Relaxed structures: Al0.8125Ga0.1875As/AlAs0.875P0.125 on GaAs(001)

Each layer is strained to the substrate's lattice, and an alloy is one quasirandom cell.

A superlattice of the two layers (Al43As45Ga5P3), relaxed in r2SCAN:
96
Lattice="7.9917 0 0 0 7.9917 0 0 0 33.9094" pbc="T T T"
Al 4.006 -0.001 0.706
Al 7.981 0.004 0.697
Al 0 3.993 0.707
Ga 3.997 3.997 0.717
As 1.997 0.002 2.111
As 5.995 0.006 2.129
As 1.993 3.993 2.13
As 5.999 3.99 2.132
Al 1.998 1.995 3.543
Al 1.997 5.996 3.536
Ga 5.994 5.992 3.545
Al 5.993 1.998 3.554
As 0.002 1.997 4.965
As 3.993 1.993 4.964
As 0.005 5.995 4.964
As 3.991 5.999 4.961
Al 3.998 0 6.388
Al 7.991 0 6.384
Al -0.001 3.996 6.379
Ga 3.996 3.997 6.38
As 5.994 0 7.805
As 1.995 3.997 7.802
As 5.997 3.996 7.804
As 1.999 7.99 7.803
Al 1.999 1.998 9.221
Al 5.992 1.998 9.223
Al 1.999 5.993 9.221
Al 5.993 5.993 9.223
As 0.001 1.997 10.64
As 3.995 1.992 10.641
As 0.002 5.995 10.639
As 3.994 5.998 10.64
Al 0.002 3.997 12.053
Ga 3.996 3.997 12.059
Al 0.005 7.991 12.064
Al 3.991 7.989 12.069
As 1.997 0 13.496
As 5.994 0.004 13.474
As 1.994 3.995 13.478
As 5.998 3.992 13.473
Al 2 2.008 14.908
Al 5.991 1.997 14.896
Al 1.998 5.983 14.903
Ga 5.994 5.993 14.89
As 4.004 2.009 16.32
As 7.984 2.01 16.316
As 4.001 5.983 16.321
As 7.986 5.982 16.32
Al 4.001 0 17.718
Al 7.987 0.002 17.715
Al 4.041 3.995 17.757
Al 7.946 3.995 17.755
As 1.996 0.001 19.129
As 5.996 0.002 19.135
As 1.996 3.995 19.127
P 5.996 3.994 19.135
Al 1.994 2 20.546
Al 5.998 2.04 20.513
Al 1.997 5.992 20.54
Al 5.995 5.952 20.506
As 4.004 2.004 21.941
As 4.004 5.988 21.938
As 7.983 5.988 21.942
As 7.984 2.004 21.961
Al 0 4.006 23.377
Al 3.996 3.997 23.361
Al 4.002 7.991 23.352
Al 7.986 7.982 23.368
As 2.006 4.006 24.784
As 5.986 4.006 24.784
As 2.006 7.982 24.784
As 5.986 7.982 24.783
Al 2.001 2.004 26.189
Al 5.991 1.998 26.179
Al 2.042 5.987 26.226
Al 5.951 5.994 26.217
As 4.002 2.005 27.6
As 7.985 2.006 27.597
P 4.003 5.985 27.597
As 7.986 5.986 27.594
Al 4.036 4.038 28.99
Al 7.949 3.999 29.026
Al 3.998 7.948 28.955
Al 7.989 7.989 28.994
As 2.006 4.004 30.382
P 5.983 4.005 30.382
As 2.009 7.984 30.388
As 5.982 7.984 30.389
Al 2.007 2.002 31.792
Al 5.983 2.044 31.752
Al 5.993 5.949 31.768
Al 1.998 5.989 31.807
As 4.007 2.002 33.2
As 7.98 2.006 33.182
As 4.006 5.989 33.202
As 7.981 5.987 33.201
